Relaxed structures: Cmcm TiSi2(010) on Pnma Mg2SiO4(100)

7 cells of TiSi2(010) on 3 of Mg2SiO4(100), with [20-1] along [01-1]; the film is strained by +0.5% and −4.3% in the plane and +1.2% along its normal. The learned potential PET-MAD placed the film on the substrate, for up to three pairs of terminations. DFT then relaxed up to 6 Å on each side of the interface, with the rest of the substrate held and the rest of the film rigid, and the same atoms of each slab alone.

The interface (48 Mg, 96 O, 80 Si and 28 Ti atoms), relaxed in r2SCAN+rVV10:
252
Lattice="4.7394 5.9408 0 -9.4787 5.9408 0 0 0 46.08" pbc="T T F"
Mg -2.562 4.458 6.661
Mg 2.177 4.458 6.661
Mg -2.562 10.399 6.661
O -3.414 2.82 6.877
O 1.326 2.82 6.877
O -8.155 6.093 6.875
O -3.416 6.093 6.875
O 1.324 6.093 6.875
O -3.414 8.761 6.877
Si -7.503 7.426 7.549
Si -2.764 7.426 7.549
Si 1.975 7.426 7.549
O -1.175 1.486 7.708
O -5.915 7.426 7.708
O -1.175 7.426 7.708
O -6.012 4.456 8.053
O -1.272 4.456 8.053
O 3.467 4.456 8.053
Mg -0.036 0.046 8.538
Mg -0.035 2.926 8.537
Mg -4.775 5.987 8.538
Mg -0.036 5.987 8.538
Mg -4.774 8.867 8.537
Mg -0.035 8.867 8.537
O -8.211 7.426 9.069
O -3.471 7.426 9.069
O 1.268 7.426 9.069
O -3.624 4.456 9.453
O 1.115 4.456 9.453
O -3.624 10.397 9.453
Si -6.756 4.456 9.558
Si -2.016 4.456 9.558
Si 2.723 4.456 9.558
O -1.31 3.16 10.242
O -6.048 5.751 10.245
O -1.308 5.751 10.245
O 3.431 5.751 10.245
O -6.049 9.101 10.242
O -1.31 9.101 10.242
Mg -2.35 1.485 10.788
Mg -7.089 7.426 10.788
Mg -2.35 7.426 10.788
Mg -4.69 4.456 11.358
Mg 0.049 4.456 11.358
Mg -4.69 10.397 11.358
O -3.677 2.784 11.964
O 1.063 2.784 11.964
O -8.416 6.128 11.964
O -3.677 6.128 11.964
O 1.063 6.128 11.964
O -3.677 8.724 11.964
O -1.268 1.485 12.692
Si 0.347 1.485 12.667
O -6.008 7.426 12.692
Si -4.392 7.426 12.667
O -1.268 7.426 12.692
Si 0.347 7.426 12.667
O -5.793 4.456 13.069
O -1.053 4.456 13.069
O -5.793 10.396 13.069
Mg -2.37 2.97 13.618
Mg 2.37 2.97 13.618
Mg -7.109 5.941 13.618
Mg -2.37 5.941 13.618
Mg 2.37 5.941 13.618
Mg -2.37 8.911 13.618
O 1.053 1.485 14.167
O -3.686 7.426 14.167
O 1.053 7.426 14.167
O -3.471 4.456 14.545
O 1.268 4.456 14.545
O -3.471 10.396 14.545
Si -5.087 4.456 14.569
Si -0.347 4.456 14.569
Si -5.087 10.396 14.569
O -1.063 3.157 15.272
O -5.802 5.754 15.272
O -1.063 5.754 15.272
O 3.677 5.754 15.272
O -5.802 9.098 15.272
O -1.063 9.098 15.272
Mg -0.041 1.485 15.88
Mg -4.78 7.426 15.88
Mg -0.041 7.426 15.88
Mg -2.41 4.456 16.414
Mg 2.329 4.456 16.414
Mg -2.41 10.396 16.414
O -3.432 2.784 17.022
O 1.307 2.784 17.022
O -8.172 6.128 17.022
O -3.432 6.128 17.022
O 1.307 6.128 17.022
O -3.432 8.724 17.022
O -1.101 1.485 17.75
Si -7.456 7.426 17.725
O -5.841 7.426 17.75
Si -2.717 7.426 17.725
O -1.101 7.426 17.75
Si 2.022 7.426 17.725
O -6.056 4.456 18.127
O -1.316 4.456 18.127
O 3.423 4.456 18.127
Mg 0 0 18.676
Mg -4.739 2.97 18.676
Mg 0 2.97 18.676
Mg -4.739 5.941 18.676
Mg 0 5.941 18.676
Mg -4.739 8.911 18.676
O -8.162 7.426 19.225
O -3.423 7.426 19.225
O 1.316 7.426 19.225
Si -6.762 4.456 19.627
O -3.638 4.456 19.602
Si -2.022 4.456 19.627
O 1.101 4.456 19.602
Si 2.717 4.456 19.627
O -3.638 10.396 19.602
O -1.307 3.157 20.33
O -6.046 5.754 20.33
O -1.307 5.754 20.33
O 3.432 5.754 20.33
O -6.046 9.098 20.33
O -1.307 9.098 20.33
Mg -2.328 1.48 20.936
Mg -7.064 7.425 20.93
Mg -2.328 7.437 20.936
Mg -4.714 4.447 21.462
Mg 0.034 4.464 21.539
Mg -4.722 10.392 21.512
O -8.446 6.142 22.041
O -3.666 2.779 22.053
O 1.035 2.794 22.082
O -3.677 6.123 22.052
O 1.069 6.119 22.067
O -3.679 8.719 22.066
Si -4.397 7.42 22.749
Si 0.34 1.488 22.765
O -6.007 7.436 22.768
O -1.241 7.38 22.849
Si 0.37 7.425 22.754
O -1.269 1.508 22.885
O -5.86 4.422 23.104
O -5.808 10.438 23.281
O -1.036 4.489 23.546
Mg -7.164 5.879 23.696
Mg -2.424 5.892 23.709
Mg -2.372 3.016 23.802
Mg 2.352 2.975 23.757
Mg 2.342 5.893 23.79
Mg -2.402 8.93 23.768
O -3.642 7.406 24.244
O 1.124 7.429 24.238
O 1.07 1.451 24.252
O 1.313 4.429 24.64
Si -5.137 4.483 24.608
O -3.527 4.459 24.571
O -3.539 10.365 24.655
Si -5.13 10.299 24.799
Si -0.23 4.465 25.02
O -5.805 5.834 25.174
O -1.036 9.108 25.302
O -5.83 8.941 25.351
O 3.718 5.633 25.649
O -0.8 3.119 25.791
Mg -4.861 7.364 25.763
Mg 0.01 7.628 25.769
Mg 0.06 1.315 25.873
O -0.645 5.793 25.897
Ti 3.266 5.445 27.794
Si 1.832 7.511 27.85
Ti -0.873 2.927 27.959
Si -5.512 5.847 28.001
Ti -0.198 6.135 27.994
Ti -4.213 3.725 28.108
Ti -6.866 7.948 28.101
Ti -2.792 10.482 28.115
Ti -3.487 7.089 28.314
Si 0.554 0.759 28.501
Si 1.247 4.126 28.491
Si -1.461 8.359 28.524
Si -4.837 9.245 28.474
Si -2.216 4.943 28.697
Si -1.285 1.201 29.914
Si -7.137 6.19 30.017
Si 0.338 7.866 29.975
Si 2.935 3.721 30.097
Si -4 5.408 30.129
Si -0.445 4.517 30.152
Si -3.188 8.825 30.171
Ti 0.876 2.387 30.769
Ti 1.579 5.779 30.837
Ti -1.82 6.659 30.815
Ti -4.542 10.966 30.801
Ti -2.514 3.302 30.865
Ti -5.878 4.054 30.872
Ti -5.228 7.554 30.856
Si 0.54 0.729 32.807
Si -0.809 2.837 32.796
Si -4.202 3.682 32.819
Si 1.223 4.113 32.814
Si -2.172 4.961 32.825
Si 3.253 5.399 32.804
Si -5.554 5.811 32.821
Si -0.14 6.236 32.804
Si -3.529 7.088 32.816
Si 1.896 7.508 32.822
Si -6.903 7.942 32.803
Si -1.487 8.352 32.826
Si -4.878 9.226 32.817
Si -2.843 10.489 32.807
Ti -1.152 1.147 34.824
Ti 2.91 3.693 34.824
Ti -0.475 4.541 34.824
Ti -3.86 5.39 34.824
Ti -7.246 6.239 34.824
Ti 0.202 7.936 34.824
Ti -3.183 8.785 34.824
Si 0.877 2.42 35.464
Si -2.508 3.269 35.464
Si -5.893 4.117 35.464
Si 1.554 5.815 35.464
Si -1.831 6.663 35.464
Si -5.216 7.512 35.464
Si -4.539 10.907 35.464
Si -0.818 2.842 37.083
Si -4.203 3.691 37.083
Si 3.245 5.388 37.083
Si -0.141 6.237 37.083
Si -3.526 7.085 37.083
Si -6.911 7.934 37.083
Si -2.849 10.48 37.083
Ti 0.538 0.72 37.615
Ti 1.216 4.114 37.615
Ti -2.17 4.963 37.615
Ti -5.555 5.812 37.615
Ti 1.893 7.509 37.615
Ti -1.493 8.358 37.615
Ti -4.878 9.207 37.615
Si -1.156 1.146 39.653
Si 0.877 2.421 39.666
Si -2.508 3.269 39.666
Si 2.907 3.692 39.653
Si -5.894 4.118 39.666
Si -0.478 4.541 39.653
Si -3.864 5.389 39.653
Si 1.554 5.815 39.666
Si -7.249 6.238 39.653
Si -1.831 6.664 39.666
Si -5.217 7.513 39.666
Si 0.199 7.935 39.653
Si -3.187 8.784 39.653
Si -4.54 10.907 39.666

The strained slab of Cmcm TiSi2(010) alone (56 Si and 28 Ti atoms), relaxed in r2SCAN+rVV10:
84
Lattice="4.7394 5.9408 0 -9.4787 5.9408 0 0 0 25.6" pbc="T T F"
Si -5.556 5.811 6.285
Si 1.824 7.53 6.287
Ti -4.234 3.7 6.867
Ti -0.923 2.84 6.994
Ti 3.16 5.48 6.974
Ti -0.134 6.228 6.966
Ti -3.604 7.113 6.959
Ti -6.883 7.861 6.966
Ti -2.809 10.511 6.987
Si 1.182 4.086 7.319
Si -4.912 9.265 7.25
Si -2.226 4.979 7.431
Si -1.51 8.364 7.418
Si 0.505 0.735 7.488
Si -4.096 5.455 8.805
Si 0.355 7.886 8.806
Si -1.368 1.223 8.87
Si -7.1 6.183 8.869
Si 2.89 3.697 8.96
Si -0.5 4.534 8.998
Si -3.244 8.815 8.973
Ti -1.869 6.677 9.642
Ti 0.838 2.398 9.674
Ti -2.576 3.366 9.725
Ti -5.9 4.029 9.724
Ti 1.522 5.759 9.729
Ti -5.247 7.577 9.732
Ti -4.564 10.953 9.675
Si 0.504 0.731 11.679
Si -0.854 2.853 11.667
Si -4.236 3.7 11.683
Si 1.185 4.117 11.693
Si -2.211 4.984 11.687
Si 3.216 5.4 11.676
Si -5.587 5.816 11.683
Si -0.17 6.245 11.667
Si -3.561 7.098 11.668
Si 1.856 7.526 11.684
Si -6.946 7.942 11.676
Si -1.522 8.358 11.688
Si -4.914 9.225 11.695
Si -2.878 10.489 11.667
Ti -1.188 1.155 13.692
Ti 2.874 3.701 13.692
Ti -0.511 4.55 13.692
Ti -3.896 5.398 13.692
Ti -7.282 6.247 13.692
Ti 0.166 7.944 13.692
Ti -3.219 8.793 13.692
Si 0.841 2.428 14.332
Si -2.544 3.277 14.332
Si -5.929 4.126 14.332
Si 1.518 5.823 14.332
Si -1.867 6.672 14.332
Si -5.252 7.52 14.332
Si -4.575 10.915 14.332
Si -0.854 2.85 15.951
Si -4.239 3.699 15.951
Si 3.209 5.396 15.951
Si -0.177 6.245 15.951
Si -3.562 7.094 15.951
Si -6.947 7.942 15.951
Si -2.885 10.488 15.951
Ti 0.502 0.728 16.483
Ti 1.179 4.123 16.483
Ti -2.206 4.972 16.483
Ti -5.591 5.82 16.483
Ti 1.856 7.518 16.483
Ti -1.529 8.366 16.483
Ti -4.914 9.215 16.483
Si -1.192 1.154 18.52
Si 0.841 2.429 18.534
Si -2.545 3.278 18.534
Si 2.871 3.7 18.52
Si -5.93 4.126 18.534
Si -0.515 4.549 18.52
Si -3.9 5.398 18.52
Si 1.518 5.824 18.534
Si -7.285 6.246 18.52
Si -1.867 6.672 18.534
Si -5.253 7.521 18.534
Si 0.162 7.944 18.52
Si -3.223 8.792 18.52
Si -4.576 10.916 18.534

The interface (48 Mg, 96 O, 80 Si and 28 Ti atoms), relaxed in r2SCAN+rVV10:
252
Lattice="4.7394 5.9408 0 -9.4787 5.9408 0 0 0 48" pbc="T T F"
Mg -2.562 4.458 7.373
Mg 2.177 4.458 7.373
Mg -2.562 10.399 7.373
O -3.414 2.82 7.59
O 1.326 2.82 7.59
O -8.155 6.093 7.587
O -3.416 6.093 7.587
O 1.324 6.093 7.587
O -3.414 8.761 7.59
Si -7.503 7.426 8.262
Si -2.764 7.426 8.262
Si 1.975 7.426 8.262
O -1.175 1.486 8.42
O -5.915 7.426 8.42
O -1.175 7.426 8.42
O -6.012 4.456 8.765
O -1.272 4.456 8.765
O 3.467 4.456 8.765
Mg -0.035 2.926 9.25
Mg -4.774 8.867 9.25
Mg -0.035 8.867 9.25
Mg -0.036 0.046 9.25
Mg -4.775 5.987 9.25
Mg -0.036 5.987 9.25
O -8.211 7.426 9.781
O -3.471 7.426 9.781
O 1.268 7.426 9.781
O -3.624 4.456 10.165
O 1.115 4.456 10.165
O -3.624 10.397 10.165
Si -6.756 4.456 10.27
Si -2.016 4.456 10.27
Si 2.723 4.456 10.27
O -1.31 3.16 10.955
O -6.048 5.751 10.958
O -1.308 5.751 10.958
O 3.431 5.751 10.958
O -6.049 9.101 10.955
O -1.31 9.101 10.955
Mg -2.35 1.485 11.5
Mg -7.089 7.426 11.5
Mg -2.35 7.426 11.5
Mg -4.69 4.456 12.07
Mg 0.049 4.456 12.07
Mg -4.69 10.397 12.07
O -3.677 2.784 12.676
O 1.063 2.784 12.676
O -8.416 6.128 12.676
O -3.677 6.128 12.676
O 1.063 6.128 12.676
O -3.677 8.724 12.676
O -1.268 1.485 13.404
Si 0.347 1.485 13.379
O -6.008 7.426 13.404
Si -4.392 7.426 13.379
O -1.268 7.426 13.404
Si 0.347 7.426 13.379
O -5.793 4.456 13.781
O -1.053 4.456 13.781
O -5.793 10.396 13.781
Mg -2.37 2.97 14.331
Mg 2.37 2.97 14.331
Mg -7.109 5.941 14.331
Mg -2.37 5.941 14.331
Mg 2.37 5.941 14.331
Mg -2.37 8.911 14.331
O 1.053 1.485 14.88
O -3.686 7.426 14.88
O 1.053 7.426 14.88
Si -5.087 4.456 15.282
O -3.471 4.456 15.257
Si -0.347 4.456 15.282
O 1.268 4.456 15.257
Si -5.087 10.396 15.282
O -3.471 10.396 15.257
O -1.063 3.157 15.985
O -5.802 5.754 15.985
O -1.063 5.754 15.985
O 3.677 5.754 15.985
O -5.802 9.098 15.985
O -1.063 9.098 15.985
Mg -0.041 1.485 16.593
Mg -4.78 7.426 16.593
Mg -0.041 7.426 16.593
Mg -2.41 4.456 17.127
Mg 2.329 4.456 17.127
Mg -2.41 10.396 17.127
O -3.432 2.784 17.734
O 1.307 2.784 17.734
O -8.172 6.128 17.734
O -3.432 6.128 17.734
O 1.307 6.128 17.734
O -3.432 8.724 17.734
Si -7.456 7.426 18.437
Si -2.717 7.426 18.437
Si 2.022 7.426 18.437
O -1.101 1.485 18.462
O -5.841 7.426 18.462
O -1.101 7.426 18.462
O -6.056 4.456 18.839
O -1.316 4.456 18.839
O 3.423 4.456 18.839
Mg 0 0 19.388
Mg -4.739 2.97 19.388
Mg 0 2.97 19.388
Mg -4.739 5.941 19.388
Mg 0 5.941 19.388
Mg -4.739 8.911 19.388
O -8.162 7.426 19.938
O -3.423 7.426 19.938
O 1.316 7.426 19.938
Si -6.762 4.456 20.34
O -3.638 4.456 20.315
Si -2.022 4.456 20.34
O 1.101 4.456 20.315
Si 2.717 4.456 20.34
O -3.638 10.396 20.315
O -1.307 3.157 21.043
O -6.046 5.754 21.043
O -1.307 5.754 21.043
O 3.432 5.754 21.043
O -6.046 9.098 21.043
O -1.307 9.098 21.043
Mg -7.073 7.422 21.64
Mg -2.311 7.426 21.639
Mg -2.326 1.488 21.659
Mg -4.695 4.463 22.205
Mg 0.021 4.464 22.21
Mg -4.717 10.393 22.216
O -3.677 6.147 22.743
O -3.674 2.792 22.785
O 1.053 2.768 22.754
O -8.427 6.123 22.783
O 1.074 6.126 22.782
O -3.673 8.738 22.754
Si -4.378 7.439 23.441
O -1.265 1.464 23.531
Si 0.339 1.482 23.47
O -1.244 7.444 23.507
Si 0.371 7.425 23.474
O -5.99 7.441 23.57
O -1.081 4.448 23.918
O -5.81 4.55 23.955
O -5.793 10.294 24.033
Mg 2.293 3.017 24.401
Mg -7.145 5.938 24.445
Mg -2.348 5.922 24.441
Mg -2.361 8.961 24.433
Mg -2.383 3.006 24.503
Mg 2.365 5.909 24.532
O -3.622 7.44 24.92
O 1.097 1.5 24.963
O 1.102 7.43 24.97
O 1.23 4.431 25.309
O -3.512 4.513 25.311
O -3.454 10.425 25.306
Si -5.09 4.427 25.441
Si -0.373 4.457 25.441
Si -5.033 10.451 25.498
O -1.01 9.03 26.038
O -1.036 3.115 26.088
O -1.011 5.814 26.07
O 3.75 5.839 26.085
O -5.757 5.748 26.284
O -5.511 9.125 26.428
Mg -0.07 1.535 26.53
Mg -0.089 7.424 26.5
Mg -4.507 7.337 26.567
Si -6.088 5.71 28.133
Si -5.502 9.169 28.257
Si 0.688 4.004 28.765
Si -2.82 4.909 28.751
Si 1.334 7.415 28.821
Si -2.159 8.233 28.772
Si 0 0.616 29.076
Ti -3.406 10.389 29.239
Ti -1.387 2.779 29.276
Ti -4.815 3.562 29.259
Ti 2.681 5.31 29.287
Ti -0.718 6.12 29.264
Ti -4.175 7.007 29.318
Ti -7.447 7.835 29.272
Si -3.105 3.175 31.236
Si 2.337 3.599 31.236
Si -1.059 4.442 31.248
Si -4.457 5.287 31.238
Si 0.984 5.713 31.241
Si -7.814 6.144 31.24
Si -2.422 6.562 31.242
Si -0.388 7.825 31.229
Si -3.767 8.688 31.235
Si -1.739 9.958 31.231
Si 0.309 2.331 31.251
Si 3.006 7.004 31.259
Si -5.805 7.423 31.252
Si -5.107 10.801 31.254
Ti -0.043 0.624 33.254
Ti 0.636 4.021 33.258
Ti -2.752 4.867 33.257
Ti -6.137 5.717 33.272
Ti 1.309 7.417 33.252
Ti -2.074 8.265 33.253
Ti -5.46 9.11 33.275
Si -1.398 2.747 33.876
Si -4.783 3.596 33.876
Si 2.665 5.293 33.876
Si -0.721 6.142 33.876
Si -4.106 6.991 33.876
Si -7.491 7.84 33.876
Si -3.429 10.386 33.876
Si 0.296 2.321 35.471
Si -3.089 3.17 35.471
Si 0.973 5.716 35.471
Si -2.412 6.564 35.471
Si -5.797 7.413 35.471
Si -1.735 9.959 35.471
Si -5.12 10.808 35.471
Ti 2.328 3.593 36.06
Ti -1.058 4.442 36.06
Ti -4.443 5.291 36.06
Ti -7.828 6.139 36.06
Ti 3.005 6.988 36.06
Ti -0.381 7.837 36.06
Ti -3.766 8.685 36.06
Si -0.039 0.627 38.062
Si -1.393 2.748 38.079
Si -4.779 3.596 38.079
Si 0.638 4.021 38.062
Si -2.748 4.87 38.062
Si 2.669 5.293 38.079
Si -6.133 5.719 38.062
Si -0.716 6.142 38.079
Si -4.102 6.991 38.079
Si 1.315 7.416 38.062
Si -7.487 7.84 38.079
Si -2.071 8.265 38.062
Si -5.456 9.113 38.062
Si -3.425 10.386 38.079
Ti 0.298 2.321 40.04
Ti -3.088 3.169 40.04
Ti 0.975 5.715 40.04
Ti -2.411 6.564 40.04
Ti -5.796 7.413 40.04
Ti -1.734 9.959 40.04
Ti -5.119 10.807 40.04
Si 2.329 3.593 40.683
Si -1.056 4.442 40.683
Si -4.441 5.29 40.683
Si -7.827 6.139 40.683
Si 3.006 6.988 40.683
Si -0.379 7.837 40.683
Si -3.764 8.685 40.683

The strained slab of Cmcm TiSi2(010) alone (56 Si and 28 Ti atoms), relaxed in r2SCAN+rVV10:
84
Lattice="4.7394 5.9408 0 -9.4787 5.9408 0 0 0 25.6" pbc="T T F"
Si -0.035 0.629 6.893
Si 0.642 4.024 6.894
Si -2.743 4.872 6.894
Si -6.129 5.721 6.894
Si 1.319 7.418 6.894
Si -2.066 8.267 6.893
Si -5.451 9.116 6.894
Ti -1.389 2.751 7.4
Ti -4.774 3.599 7.4
Ti 2.673 5.297 7.4
Ti -0.712 6.146 7.4
Ti -4.097 6.994 7.4
Ti -7.483 7.843 7.4
Ti -3.42 10.389 7.4
Si 0.303 2.326 9.375
Si -3.082 3.175 9.375
Si 2.334 3.6 9.375
Si -1.051 4.448 9.375
Si -4.436 5.297 9.375
Si 0.981 5.721 9.375
Si -7.822 6.146 9.375
Si -2.405 6.57 9.375
Si 3.011 6.994 9.375
Si -5.79 7.419 9.375
Si -0.374 7.843 9.375
Si -3.759 8.691 9.375
Si -1.728 9.964 9.375
Si -5.113 10.813 9.375
Ti -0.036 0.629 11.384
Ti 0.641 4.024 11.384
Ti -2.744 4.873 11.384
Ti -6.129 5.721 11.384
Ti 1.318 7.419 11.384
Ti -2.067 8.267 11.384
Ti -5.452 9.116 11.384
Si -1.39 2.751 12.01
Si -4.776 3.6 12.01
Si 2.672 5.297 12.01
Si -0.713 6.146 12.01
Si -4.099 6.995 12.01
Si -7.484 7.843 12.01
Si -3.421 10.389 12.01
Si 0.304 2.325 13.606
Si -3.082 3.174 13.606
Si 0.981 5.72 13.606
Si -2.405 6.568 13.606
Si -5.79 7.417 13.606
Si -1.728 9.963 13.606
Si -5.113 10.812 13.606
Ti 2.335 3.597 14.194
Ti -1.05 4.446 14.194
Ti -4.436 5.295 14.194
Ti -7.821 6.143 14.194
Ti 3.012 6.992 14.194
Ti -0.373 7.841 14.194
Ti -3.759 8.689 14.194
Si -0.032 0.63 16.196
Si -1.386 2.751 16.213
Si -4.771 3.6 16.213
Si 0.645 4.025 16.196
Si -2.74 4.874 16.196
Si 2.676 5.297 16.213
Si -6.126 5.723 16.196
Si -0.709 6.146 16.213
Si -4.094 6.995 16.213
Si 1.322 7.42 16.196
Si -7.48 7.843 16.213
Si -2.063 8.269 16.196
Si -5.448 9.117 16.196
Si -3.417 10.389 16.213
Ti 0.305 2.325 18.174
Ti -3.08 3.173 18.174
Ti 0.982 5.719 18.174
Ti -2.403 6.568 18.174
Ti -5.789 7.417 18.174
Ti -1.726 9.963 18.174
Ti -5.112 10.811 18.174
Si 2.336 3.597 18.817
Si -1.049 4.446 18.817
Si -4.434 5.294 18.817
Si -7.819 6.143 18.817
Si 3.014 6.992 18.817
Si -0.372 7.84 18.817
Si -3.757 8.689 18.817

The interface (48 Mg, 96 O, 80 Si and 28 Ti atoms), relaxed in r2SCAN+rVV10:
252
Lattice="4.7394 5.9408 0 -9.4787 5.9408 0 0 0 48" pbc="T T F"
Mg -2.562 4.458 7.414
Mg 2.177 4.458 7.414
Mg -2.562 10.399 7.414
O -3.414 2.82 7.63
O 1.326 2.82 7.63
O -8.155 6.093 7.628
O -3.416 6.093 7.628
O 1.324 6.093 7.628
O -3.414 8.761 7.63
Si -7.503 7.426 8.302
Si -2.764 7.426 8.302
Si 1.975 7.426 8.302
O -1.175 1.486 8.46
O -5.915 7.426 8.46
O -1.175 7.426 8.46
O -6.012 4.456 8.806
O -1.272 4.456 8.806
O 3.467 4.456 8.806
Mg -0.036 0.046 9.291
Mg -0.035 2.926 9.29
Mg -4.775 5.987 9.291
Mg -0.036 5.987 9.291
Mg -4.774 8.867 9.29
Mg -0.035 8.867 9.29
O -8.211 7.426 9.822
O -3.471 7.426 9.822
O 1.268 7.426 9.822
O -3.624 4.456 10.206
O 1.115 4.456 10.206
O -3.624 10.397 10.206
Si -6.756 4.456 10.311
Si -2.016 4.456 10.311
Si 2.723 4.456 10.311
O -1.31 3.16 10.995
O -6.048 5.751 10.998
O -1.308 5.751 10.998
O 3.431 5.751 10.998
O -6.049 9.101 10.995
O -1.31 9.101 10.995
Mg -2.35 1.485 11.541
Mg -7.089 7.426 11.541
Mg -2.35 7.426 11.541
Mg -4.69 4.456 12.111
Mg 0.049 4.456 12.111
Mg -4.69 10.397 12.111
O -3.677 2.784 12.717
O 1.063 2.784 12.717
O -8.416 6.128 12.717
O -3.677 6.128 12.717
O 1.063 6.128 12.717
O -3.677 8.724 12.717
O -1.268 1.485 13.445
Si 0.347 1.485 13.42
O -6.008 7.426 13.445
Si -4.392 7.426 13.42
O -1.268 7.426 13.445
Si 0.347 7.426 13.42
O -5.793 4.456 13.822
O -1.053 4.456 13.822
O -5.793 10.396 13.822
Mg -2.37 2.97 14.371
Mg 2.37 2.97 14.371
Mg -7.109 5.941 14.371
Mg -2.37 5.941 14.371
Mg 2.37 5.941 14.371
Mg -2.37 8.911 14.371
O 1.053 1.485 14.92
O -3.686 7.426 14.92
O 1.053 7.426 14.92
Si -5.087 4.456 15.322
O -3.471 4.456 15.297
Si -0.347 4.456 15.322
O 1.268 4.456 15.297
Si -5.087 10.396 15.322
O -3.471 10.396 15.297
O -1.063 3.157 16.025
O -5.802 5.754 16.025
O -1.063 5.754 16.025
O 3.677 5.754 16.025
O -5.802 9.098 16.025
O -1.063 9.098 16.025
Mg -0.041 1.485 16.633
Mg -4.78 7.426 16.633
Mg -0.041 7.426 16.633
Mg -2.41 4.456 17.167
Mg 2.329 4.456 17.167
Mg -2.41 10.396 17.167
O -3.432 2.784 17.775
O 1.307 2.784 17.775
O -8.172 6.128 17.775
O -3.432 6.128 17.775
O 1.307 6.128 17.775
O -3.432 8.724 17.775
O -1.101 1.485 18.503
Si -7.456 7.426 18.478
O -5.841 7.426 18.503
Si -2.717 7.426 18.478
O -1.101 7.426 18.503
Si 2.022 7.426 18.478
O -6.056 4.456 18.88
O -1.316 4.456 18.88
O 3.423 4.456 18.88
Mg 0 0 19.429
Mg -4.739 2.97 19.429
Mg 0 2.97 19.429
Mg -4.739 5.941 19.429
Mg 0 5.941 19.429
Mg -4.739 8.911 19.429
O -8.162 7.426 19.978
O -3.423 7.426 19.978
O 1.316 7.426 19.978
Si -6.762 4.456 20.38
O -3.638 4.456 20.355
Si -2.022 4.456 20.38
O 1.101 4.456 20.355
Si 2.717 4.456 20.38
O -3.638 10.396 20.355
O -1.307 3.157 21.083
O -6.046 5.754 21.083
O -1.307 5.754 21.083
O 3.432 5.754 21.083
O -6.046 9.098 21.083
O -1.307 9.098 21.083
Mg -2.331 1.487 21.696
Mg -7.067 7.413 21.676
Mg -2.318 7.429 21.689
Mg -4.702 4.452 22.249
Mg 0.008 4.463 22.243
Mg -4.701 10.385 22.243
O -3.671 2.768 22.816
O 1.031 2.756 22.786
O -8.427 6.107 22.838
O 1.071 6.111 22.84
O -3.687 6.15 22.822
O -3.674 8.738 22.811
Si 0.335 1.465 23.514
Si -4.387 7.449 23.508
Si 0.361 7.418 23.52
O -1.269 1.451 23.587
O -1.252 7.424 23.567
O -6.002 7.471 23.592
O -5.834 4.471 23.932
O -1.076 4.449 23.964
O -5.812 10.304 24.088
Mg 2.258 3.028 24.383
Mg -2.392 3.011 24.535
Mg -7.104 5.93 24.513
Mg -2.375 5.918 24.505
Mg -2.361 8.954 24.493
Mg 2.343 5.916 24.566
O 1.096 1.502 25.009
O 1.095 7.43 25.021
O -3.653 7.478 25.011
O -3.522 4.486 25.319
O 1.236 4.429 25.374
Si -5.115 4.468 25.445
O -3.477 10.408 25.371
Si -0.374 4.462 25.483
Si -5.042 10.484 25.527
O -1.032 3.124 26.137
O -5.763 5.823 26.086
O -1.008 5.817 26.116
O -1.023 9.07 26.1
O 3.753 5.856 26.157
Mg -0.129 7.453 26.52
Mg -0.075 1.553 26.564
Mg -4.718 7.306 26.573
O -5.605 9.199 26.554
Si -5.956 9.516 28.211
Si -3.307 5.255 28.994
Si 1.557 2.269 29.093
Si 2.208 5.54 29.07
Si 0.848 7.663 29.08
Si -1.913 3.143 29.209
Si -5.33 3.958 29.191
Si -6.732 6 29.22
Si -4.67 7.36 29.244
Si -0.578 1.029 29.329
Si 0.119 4.328 29.254
Si -1.268 6.471 29.289
Si -2.578 8.601 29.257
Si -4.058 10.649 29.282
Ti -3.629 3.507 31.238
Ti -0.23 2.664 31.312
Ti 3.824 5.283 31.342
Ti 0.44 6.065 31.257
Ti -2.971 6.912 31.283
Ti -6.349 7.706 31.293
Ti -2.302 10.305 31.324
Si 1.812 3.945 31.663
Si -1.602 4.79 31.796
Si -4.994 5.61 31.797
Si 2.463 7.358 31.833
Si -0.931 8.183 31.801
Si -4.342 9.044 31.761
Si -8.366 6.491 31.883
Si 0.112 4.359 33.381
Si -3.291 5.213 33.421
Si 0.759 7.768 33.433
Si -2.631 8.61 33.407
Si -6.021 9.463 33.391
Si -0.592 0.982 33.458
Si -6.665 6.054 33.451
Ti 1.444 2.244 34.08
Ti -1.941 3.093 34.08
Ti -5.327 3.942 34.08
Ti 2.121 5.639 34.08
Ti -1.264 6.488 34.08
Ti -4.65 7.336 34.08
Ti -3.972 10.731 34.08
Si -0.247 2.669 36.072
Si -3.632 3.518 36.072
Si 1.782 3.944 36.073
Si -1.603 4.793 36.073
Si 3.815 5.215 36.072
Si -4.989 5.641 36.073
Si 0.43 6.064 36.072
Si -8.374 6.49 36.073
Si -2.955 6.912 36.072
Si 2.459 7.339 36.073
Si -6.34 7.761 36.072
Si -0.926 8.187 36.073
Si -4.312 9.036 36.073
Si -2.278 10.307 36.072
Ti -0.589 0.969 38.031
Ti 0.088 4.364 38.031
Ti -3.297 5.213 38.031
Ti -6.682 6.061 38.031
Ti 0.765 7.759 38.031
Ti -2.62 8.607 38.031
Ti -6.005 9.456 38.031
Si 1.442 2.242 38.765
Si -1.944 3.091 38.765
Si -5.329 3.94 38.765
Si 2.119 5.637 38.765
Si -1.266 6.486 38.765
Si -4.652 7.334 38.765
Si -3.975 10.729 38.765
Si -0.253 2.665 40.513
Si -3.638 3.514 40.513
Si 3.809 5.211 40.513
Si 0.424 6.06 40.513
Si -2.961 6.909 40.513
Si -6.346 7.757 40.513
Si -2.284 10.303 40.513
Ti 1.779 3.939 40.708
Ti -1.606 4.787 40.708
Ti -4.992 5.636 40.708
Ti -8.377 6.485 40.708
Ti 2.456 7.333 40.708
Ti -0.929 8.182 40.708
Ti -4.314 9.031 40.708
